Relaxed structures from a DFT study of an ordered monolayer of the phosphonic acid C7H9O3P (R-PO(OH)2 → RPO3H* + H*, R = benzyl, H* on a surface anion) on bare Cu2O(111)

They can include metastable forms, forms that only their symmetry keeps from distorting, and reference structures, such as a clean host or a free molecule. Many lattices were held, and may come from another functional. Learned potentials proposed many of the starting structures, and made any amorphous part.

A free molecule (7 C, 9 H, 3 O and 1 P atoms), relaxed in rev-vdW-DF2:
20
pbc="F F F"
O 0.191 -0.726 -3.628
P -0.172 0.124 -2.312
O -1.471 0.828 -2.316
O 1.101 1.113 -2.175
C 0.072 -1.136 -1.035
C 0.005 -0.534 0.347
C -1.232 -0.205 0.918
C -1.294 0.372 2.186
C -0.121 0.633 2.898
C 1.115 0.315 2.333
C 1.177 -0.263 1.064
H -0.131 -0.3 -4.446
H 0.835 1.973 -1.797
H 1.043 -1.621 -1.219
H -0.719 -1.888 -1.19
H -2.15 -0.392 0.356
H -2.264 0.621 2.62
H -0.17 1.082 3.891
H 2.037 0.514 2.883
H 2.146 -0.509 0.623

A free molecule (7 C, 9 H, 3 O and 1 P atoms), relaxed in rev-vdW-DF2:
20
pbc="F F F"
O -1.287 0.996 -2.05
P 0 0.099 -2.431
O 0.003 -0.382 -3.83
O 1.275 1.011 -2.048
C 0.006 -1.144 -1.116
C 0.003 -0.588 0.287
C 1.207 -0.316 0.947
C 1.206 0.212 2.238
C -0.002 0.475 2.886
C -1.208 0.205 2.236
C -1.204 -0.323 0.945
H -1.746 1.301 -2.856
H 1.733 1.319 -2.854
H -0.88 -1.772 -1.302
H 0.897 -1.764 -1.303
H 2.155 -0.514 0.44
H 2.153 0.417 2.74
H -0.004 0.887 3.897
H -2.158 0.405 2.737
H -2.15 -0.525 0.436

A free molecule (7 C, 9 H, 3 O and 1 P atoms), relaxed in rev-vdW-DF2:
20
pbc="F F F"
O -1.031 1.645 -1.785
P -0.343 0.347 -2.443
O -0.835 0.106 -3.808
O 1.252 0.602 -2.323
C -0.578 -0.991 -1.235
C -0.202 -0.597 0.172
C -1.161 -0.045 1.034
C -0.812 0.359 2.324
C 0.503 0.219 2.769
C 1.465 -0.331 1.918
C 1.116 -0.732 0.629
H -0.74 1.817 -0.867
H 1.615 0.944 -3.162
H -1.643 -1.262 -1.305
H 0.013 -1.847 -1.596
H -2.196 0.053 0.694
H -1.573 0.778 2.986
H 0.778 0.531 3.778
H 2.495 -0.447 2.26
H 1.875 -1.148 -0.038

A free molecule (7 C, 9 H, 3 O and 1 P atoms), relaxed in rev-vdW-DF2:
20
pbc="F F F"
O -0.353 0.505 -3.652
P 0.128 -0.227 -2.303
O 1.482 -0.815 -2.314
O -1.049 -1.31 -2.062
C -0.186 1.081 -1.089
C -0.039 0.557 0.317
C 1.229 0.422 0.897
C 1.366 -0.09 2.187
C 0.238 -0.481 2.911
C -1.028 -0.357 2.338
C -1.165 0.158 1.048
H -0.012 0.07 -4.457
H -0.701 -2.109 -1.622
H -1.197 1.477 -1.272
H 0.539 1.883 -1.302
H 2.115 0.711 0.326
H 2.36 -0.187 2.628
H 0.347 -0.881 3.922
H -1.916 -0.659 2.898
H -2.158 0.251 0.6

A slab (21 C, 32 Cu, 27 H, 25 O and 3 P atoms), relaxed in rev-vdW-DF2 with the first 24 atoms held:
108
Lattice="0 10.3618 0 -5.9824 0 0 0 0 36" pbc="T T F"
O -2.482 1.739 1
O -5.474 6.92 1
Cu -1.04 2.603 1.627
Cu -4.031 7.784 1.627
Cu -2.604 0.077 1.687
Cu -3.858 2.662 1.716
Cu -5.595 5.258 1.687
Cu -0.867 7.843 1.716
O -5.477 3.472 2.111
O -2.486 8.653 2.111
Cu -2.011 4.684 2.224
Cu -5.002 9.865 2.224
O -0.15 0.395 3.472
O -3.141 5.576 3.472
Cu -5.933 3.676 3.914
Cu -2.941 8.857 3.914
Cu -4.649 1.229 4.211
Cu -1.657 1.218 4.158
Cu -4.649 6.399 4.158
Cu -1.658 6.41 4.211
Cu -3.211 3.872 4.253
Cu -0.219 9.053 4.253
O -3.14 2.11 4.836
O -0.149 7.291 4.836
O -0.231 3.822 5.788
O -3.223 9.009 5.792
Cu -0.222 2.112 6.572
Cu -4.723 4.679 6.568
Cu -1.713 4.688 6.563
Cu -3.221 7.297 6.585
Cu -4.707 9.874 6.564
Cu -1.736 9.866 6.577
Cu -3.173 2.07 6.667
Cu -0.192 7.3 6.658
O -0.227 0.378 7.3
O -3.217 5.548 7.298
O -3.236 2.061 8.499
O -0.256 7.323 8.483
Cu -0.288 5.508 8.821
Cu -1.82 8.193 8.907
Cu -4.774 2.967 8.986
Cu -4.687 8.161 9.018
Cu -1.746 2.964 9.058
Cu -3.198 0.34 9.156
Cu -0.178 0.402 9.171
Cu -3.417 5.652 9.164
O -0.272 3.856 9.712
O -3.232 8.975 9.858
H -0.107 4.152 10.72
H -3.076 8.756 10.86
O -3.639 5.969 10.988
O -0.12 0.269 11.065
O -4.105 1.809 11.331
H -0.21 9.173 11.37
O -0.286 8.174 11.627
O -5.709 4.778 11.93
H -3.616 3.021 11.962
P -5.149 0.993 12.079
P -4.218 5.17 12.162
O -2.741 8.519 12.303
H -0.712 5.741 12.402
O -3.341 3.898 12.462
H -1.02 2.386 12.585
P -1.401 7.919 12.71
H -3.775 9.641 12.708
O -1.404 6.376 12.885
O -4.507 10.272 13.029
C -0.158 2.047 13.185
H -5.513 2.943 13.322
H -4.959 6.916 13.545
C -4.237 6.104 13.71
H -3.263 6.571 13.833
H -1.012 9.761 14.084
H -2.642 2.293 14.262
C -0.898 8.68 14.266
H -5.801 8.507 14.383
C -0.61 1.611 14.561
H -0.639 4.885 14.551
C -1.928 1.86 14.971
C -4.541 5.33 14.973
H -3.488 9.276 15.014
H -4.651 0.936 15.206
C -5.81 4.817 15.279
C -5.681 1.123 15.508
C -1.62 8.319 15.541
H -2.539 5.63 15.718
C -2.933 8.742 15.79
C -3.529 5.224 15.937
C -2.317 1.622 16.293
H -5.889 7.305 16.374
C -0.08 4.26 16.532
H -3.335 1.86 16.605
C -0.923 7.656 16.56
C -0.092 0.875 16.821
H -1.075 3.871 16.752
C -3.515 8.535 17.04
C -1.405 1.125 17.222
C -3.782 4.664 17.189
H -4.533 8.881 17.223
H -5.341 0.511 17.546
C -5.057 4.188 17.495
C -1.505 7.451 17.812
H -2.981 4.619 17.932
C -2.802 7.901 18.059
H -1.715 0.935 18.253
H -5.267 3.752 18.476
H -0.937 6.934 18.59
H -3.264 7.746 19.037

A slab (21 C, 32 Cu, 27 H, 25 O and 3 P atoms), relaxed in rev-vdW-DF2 with the first 24 atoms held:
108
Lattice="0 10.3618 0 -5.9824 0 0 0 0 36" pbc="T T F"
O -2.482 1.739 1
O -5.474 6.92 1
Cu -1.04 2.603 1.627
Cu -4.031 7.784 1.627
Cu -2.604 0.077 1.687
Cu -3.858 2.662 1.716
Cu -5.595 5.258 1.687
Cu -0.867 7.843 1.716
O -5.477 3.472 2.111
O -2.486 8.653 2.111
Cu -2.011 4.684 2.224
Cu -5.002 9.865 2.224
O -0.15 0.395 3.472
O -3.141 5.576 3.472
Cu -5.933 3.676 3.914
Cu -2.941 8.857 3.914
Cu -4.649 1.229 4.211
Cu -1.657 1.218 4.158
Cu -4.649 6.399 4.158
Cu -1.658 6.41 4.211
Cu -3.211 3.872 4.253
Cu -0.219 9.053 4.253
O -3.14 2.11 4.836
O -0.149 7.291 4.836
O -0.23 3.825 5.791
O -3.225 9.012 5.787
Cu -4.704 9.884 6.549
Cu -0.229 2.121 6.594
Cu -4.732 4.693 6.569
Cu -1.712 4.691 6.567
Cu -3.212 7.306 6.579
Cu -1.73 9.857 6.563
Cu -3.203 2.067 6.662
Cu -0.159 7.299 6.665
O -0.225 0.37 7.291
O -3.221 5.563 7.283
O -3.237 2.063 8.492
O -0.223 7.338 8.494
Cu -1.823 8.224 8.828
Cu -1.701 2.987 8.935
Cu -4.73 2.988 9.026
Cu -0.222 5.562 8.984
Cu -3.219 0.327 9.081
Cu -0.343 0.229 9.154
Cu -3.215 5.49 9.154
Cu -4.706 8.154 9.159
O -0.238 3.847 9.733
O -3.216 9.001 9.861
H -0.34 3.875 10.74
H -2.842 8.935 10.815
O -0.455 0.302 11.033
O -3.222 5.447 11.018
O -0.863 6.414 11.433
H -5.711 1.518 11.458
O -2.622 2.163 11.601
H -1.156 7.389 11.555
O -5.128 2.307 11.77
H -2.026 3.029 11.861
P -2.014 5.468 11.973
O -1.799 8.7 11.95
O -1.296 4.123 12.153
P -0.647 9.662 12.21
O -5.309 8.801 12.381
P -3.827 1.864 12.545
H -4.563 9.481 12.599
O -3.85 0.419 12.964
H -2.75 7.221 13.365
C -2.614 6.14 13.548
H -1.766 0.856 13.56
C -0.873 0.247 13.731
H -4.402 3.854 13.656
H -3.619 5.727 13.719
H -0.007 0.914 13.823
H -5.973 6.896 13.836
C -3.733 3.025 13.944
H -2.699 3.408 13.958
H -3.085 9.277 14.629
C -1.706 5.917 14.733
C -0.389 6.4 14.726
C -1.029 9.81 15.002
C -4.083 2.526 15.32
H -0.143 3.23 15.263
C -2.257 9.225 15.339
H -2.089 1.795 15.719
H -5.004 10.234 15.679
H -4.563 6.697 15.845
C -5.354 2.738 15.866
H -3.208 4.917 15.928
C -2.187 5.301 15.897
C -5.574 6.286 15.863
C -5.963 9.773 15.929
C -3.092 1.944 16.124
C -2.438 8.642 16.592
H -3.405 8.207 16.852
C -1.386 5.192 17.035
C -0.083 5.686 17.023
C -5.623 2.379 17.188
C -0.169 9.2 17.187
C -3.361 1.583 17.443
C -1.4 8.639 17.525
H -0.633 2.561 17.603
H -1.792 4.717 17.933
H -5.432 5.601 17.91
H -5.331 9.203 17.909
H -2.575 1.121 18.046
C -4.629 1.809 17.982
H -1.549 8.188 18.509
H -4.845 1.533 19.017

A slab (21 C, 32 Cu, 27 H, 25 O and 3 P atoms), relaxed in rev-vdW-DF2 with the first 24 atoms held:
108
Lattice="0 10.3618 0 -5.9824 0 0 0 0 36" pbc="T T F"
O -2.482 1.739 1
O -5.474 6.92 1
Cu -1.04 2.603 1.627
Cu -4.031 7.784 1.627
Cu -2.604 0.077 1.687
Cu -3.858 2.662 1.716
Cu -5.595 5.258 1.687
Cu -0.867 7.843 1.716
O -5.477 3.472 2.111
O -2.486 8.653 2.111
Cu -2.011 4.684 2.224
Cu -5.002 9.865 2.224
O -0.15 0.395 3.472
O -3.141 5.576 3.472
Cu -5.933 3.676 3.914
Cu -2.941 8.857 3.914
Cu -4.649 1.229 4.211
Cu -1.657 1.218 4.158
Cu -4.649 6.399 4.158
Cu -1.658 6.41 4.211
Cu -3.211 3.872 4.253
Cu -0.219 9.053 4.253
O -3.14 2.11 4.836
O -0.149 7.291 4.836
O -0.217 3.862 5.79
O -3.213 8.974 5.789
Cu -1.732 9.849 6.528
Cu -4.688 9.855 6.535
Cu -0.206 2.141 6.559
Cu -4.715 4.693 6.597
Cu -1.705 4.706 6.574
Cu -3.212 7.279 6.588
Cu -3.19 2.055 6.66
Cu -0.192 7.304 6.674
O -0.224 0.367 7.2
O -3.21 5.559 7.33
O -3.206 2.033 8.483
O -0.211 7.361 8.519
Cu -1.648 2.955 8.839
Cu -0.082 0.475 9.048
Cu -0.217 5.589 9.012
Cu -4.624 8.205 8.995
Cu -3.186 0.287 9.055
Cu -4.694 2.985 9.078
Cu -3.073 5.628 9.196
Cu -1.701 8.189 9.209
O -0.258 3.867 9.721
O -3.205 9 9.949
H -0.472 3.791 10.7
O -5.947 0.813 10.851
H -3.577 9.044 10.904
O -2.904 5.638 11.082
O -3.759 3.228 11.207
P -2.955 4.306 11.906
H -2.075 6.869 11.944
H -3.96 2.038 12.019
O -4.741 9.209 12.008
P -5.302 0.281 12.138
O -1.462 3.774 12.12
O -1.559 7.548 12.485
O -4.096 1.178 12.586
H -1.005 4.464 12.797
H -5.068 8.304 12.954
H -1.438 10.108 13.032
H -1.041 1.445 13.19
H -4.721 4.957 13.231
C -0.635 0.43 13.369
C -3.664 4.792 13.49
O -0.631 5.452 13.673
H -3.277 5.803 13.683
P -0.753 6.953 13.73
O -5.343 7.623 13.751
H -5.642 3.266 14.556
H -4.289 9.912 14.68
C -0.356 0.229 14.843
C -3.608 3.974 14.765
H -2.731 7.18 15.021
C -4.766 3.318 15.206
C -1.676 7.465 15.192
H -1.667 8.569 15.19
H -1.588 4.518 15.31
H -2.341 0.917 15.368
C -5.131 10.098 15.35
C -2.502 4.021 15.629
C -1.402 0.497 15.743
H -5.214 6.306 15.973
C -4.835 2.779 16.489
C -1.221 6.956 16.544
C -4.988 9.832 16.713
H -5.757 2.299 16.817
C -5.938 6.411 16.786
C -2.572 3.481 16.914
C -1.259 0.224 17.106
H -4.037 9.443 17.086
C -3.745 2.871 17.355
H -3.125 7.456 17.43
H -1.704 3.566 17.574
C -2.123 7.057 17.612
C -0.063 10.056 17.594
H -2.088 0.434 17.786
C -5.585 5.978 18.067
H -4.601 5.53 18.227
H -3.816 2.467 18.369
H -5.939 9.818 18.656
C -1.769 6.641 18.894
C -0.503 6.098 19.127
H -2.491 6.729 19.711
H -0.223 5.757 20.127

A slab (32 Cu and 16 O atoms), relaxed in rev-vdW-DF2 with the first 24 atoms held:
48
Lattice="0 10.3618 0 -5.9824 0 0 0 0 36" pbc="T T F"
O -2.482 1.739 1
O -5.474 6.92 1
Cu -1.04 2.603 1.627
Cu -4.031 7.784 1.627
Cu -2.604 0.077 1.687
Cu -3.858 2.662 1.716
Cu -5.595 5.258 1.687
Cu -0.867 7.843 1.716
O -5.477 3.472 2.111
O -2.486 8.653 2.111
Cu -2.011 4.684 2.224
Cu -5.002 9.865 2.224
O -0.15 0.395 3.472
O -3.141 5.576 3.472
Cu -5.933 3.676 3.914
Cu -2.941 8.857 3.914
Cu -4.649 1.229 4.211
Cu -1.657 1.218 4.158
Cu -4.649 6.399 4.158
Cu -1.658 6.41 4.211
Cu -3.211 3.872 4.253
Cu -0.219 9.053 4.253
O -3.14 2.11 4.836
O -0.149 7.291 4.836
O -3.334 9.035 5.745
O -0.154 3.842 5.775
Cu -0.253 2.079 6.394
Cu -3.197 7.275 6.368
Cu -4.621 4.693 6.461
Cu -1.61 4.737 6.51
Cu -4.834 9.885 6.459
Cu -1.868 9.912 6.494
Cu -3.077 2.232 6.698
Cu -0.368 7.407 6.691
O -0.352 0.367 7.181
O -3.13 5.566 7.168
O -0.665 7.589 8.543
O -2.957 2.402 8.564
Cu -3.887 6.448 8.679
Cu -5.761 1.246 8.776
Cu -1.356 3.227 9.047
Cu -0.281 5.831 9.03
Cu -2.273 8.41 9.019
Cu -3.348 0.646 9.051
Cu -4.499 3.32 9.086
Cu -5.115 8.505 9.091
O -5.954 4.189 9.747
O -3.653 9.359 9.753

A slab (7 C, 16 Cu, 9 H, 11 O and 1 P atoms), relaxed in rev-vdW-DF2 with the first 12 atoms held:
44
Lattice="2.9912 -5.1809 0 2.9912 5.1809 0 0 0 36" pbc="T T F"
O 3.5 1.739 1
Cu 1.951 -2.578 1.627
Cu 3.378 0.077 1.687
Cu 2.124 2.662 1.716
O 3.496 -1.709 2.111
Cu 0.98 -0.497 2.224
O 2.842 -4.786 3.472
Cu 3.041 -1.505 3.914
Cu 1.334 1.229 4.211
Cu 4.325 1.218 4.158
Cu 2.772 3.872 4.253
O 2.842 2.11 4.836
O 2.771 -1.364 5.786
Cu 1.285 -0.499 6.545
Cu 2.777 -3.073 6.567
Cu 4.259 -0.508 6.556
Cu 2.795 2.082 6.668
O 5.763 0.367 7.268
O 2.763 2.06 8.506
Cu 2.782 0.258 8.899
Cu 1.328 -2.244 8.952
Cu 4.224 -2.234 9.025
Cu 2.858 -4.93 9.133
O 2.758 -1.389 9.765
H 2.484 -1.156 10.852
O 5.83 0.077 10.981
H 2.136 2.065 11.507
O 2.049 -0.826 12.01
P 0.872 0.147 12.122
H 3.546 -2.671 12.211
C 1.434 1.859 12.338
H 3.891 1.008 13.203
O 0.122 -0.093 13.504
C 2.079 2.089 13.68
H 2.78 4.172 13.668
C 3.347 1.565 13.97
H 3.4 -1.947 14.444
C 4.382 -2.374 14.674
C 3.91 1.739 15.235
H 4.898 1.319 15.44
C 1.962 2.989 15.936
C 3.219 2.45 16.221
H 4.413 -1.62 16.695
H 3.666 2.594 17.207

A slab (7 C, 16 Cu, 9 H, 11 O and 1 P atoms), relaxed in rev-vdW-DF2 with the first 12 atoms held:
44
Lattice="2.9912 -5.1809 0 2.9912 5.1809 0 0 0 36" pbc="T T F"
O 3.5 1.739 1
Cu 1.951 -2.578 1.627
Cu 3.378 0.077 1.687
Cu 2.124 2.662 1.716
O 3.496 -1.709 2.111
Cu 0.98 -0.497 2.224
O 2.842 -4.786 3.472
Cu 3.041 -1.505 3.914
Cu 1.334 1.229 4.211
Cu 4.325 1.218 4.158
Cu 2.772 3.872 4.253
O 2.842 2.11 4.836
O 2.771 -1.352 5.788
Cu 2.782 -3.059 6.573
Cu 1.291 -0.491 6.55
Cu 4.256 -0.503 6.562
Cu 2.821 2.076 6.669
O 5.766 0.372 7.256
O 2.786 2.093 8.504
Cu 4.229 -2.165 8.924
Cu 1.331 -2.185 8.973
Cu 2.801 -4.792 9.118
Cu 2.798 0.354 9.129
O 2.784 -1.373 9.825
H 2.801 -1.673 10.833
O 2.844 -4.843 10.975
O 2.021 1.454 11.559
H 2.471 2.242 11.929
P 3.441 -3.851 11.978
O 2.826 -2.47 12.099
H 0.839 -0.542 13.388
C 0.456 0.475 13.579
H 5.386 0.395 13.895
H 2.968 -0.167 14.37
C 1.306 1.189 14.598
C 2.597 0.726 14.884
H 2.837 -2.457 15.014
C 3.835 -2.836 15.245
C 3.403 1.394 15.809
H 4.405 1.019 16.031
C 4.642 -2.168 16.168
C 2.934 2.542 16.452
H 4.261 -1.277 16.672
H 3.566 3.064 17.175

A slab (7 C, 16 Cu, 9 H, 11 O and 1 P atoms), relaxed in rev-vdW-DF2 with the first 12 atoms held:
44
Lattice="2.9912 -5.1809 0 2.9912 5.1809 0 0 0 36" pbc="T T F"
O 3.5 1.739 1
Cu 1.951 -2.578 1.627
Cu 3.378 0.077 1.687
Cu 2.124 2.662 1.716
O 3.496 -1.709 2.111
Cu 0.98 -0.497 2.224
O 2.842 -4.786 3.472
Cu 3.041 -1.505 3.914
Cu 1.334 1.229 4.211
Cu 4.325 1.218 4.158
Cu 2.772 3.872 4.253
O 2.842 2.11 4.836
O 2.759 -1.365 5.783
Cu 1.282 -0.499 6.539
Cu 4.247 -0.509 6.545
Cu 2.768 -3.068 6.563
Cu 2.798 2.071 6.673
O 5.755 0.366 7.239
O 2.752 2.031 8.513
Cu 2.736 0.236 8.941
Cu 4.2 -2.276 9.016
Cu 5.703 0.194 9.089
Cu 4.265 2.89 9.134
O 2.76 -1.414 9.837
H 2.935 -1.206 10.845
O 5.735 -0.057 10.924
O 4.308 1.8 11.795
P 4.722 0.246 12.032
O 3.492 -0.629 12.144
H 3.549 2.108 12.334
H 0.63 0.805 13.327
C 5.67 0.291 13.579
H 3.942 -1.774 14.171
H 5.105 0.973 14.242
C 2.955 4.191 14.329
H 2.049 -0.521 14.622
C 1.936 3.269 14.622
C 1.237 -1.205 14.878
C 2.177 2.195 15.483
H 1.373 1.494 15.713
C 1.47 -2.269 15.753
C 3.433 2.02 16.068
H 2.46 -2.395 16.197
H 3.61 1.19 16.756
